Relaxed crystal structures

Mn4FeAl5 (P4/m), relaxed in r2SCAN:
{"group": "P4/m", "cell": {"a": 6.158, "c": 3.607}, "sites": [["Fe", "1a", 0, 0, 0], ["Mn", "4j", 0.3953, 0.1989, 0], ["Al", "1d", 0.5, 0.5, 0.5], ["Al", "4k", 0.099, 0.2984, 0.5]]}
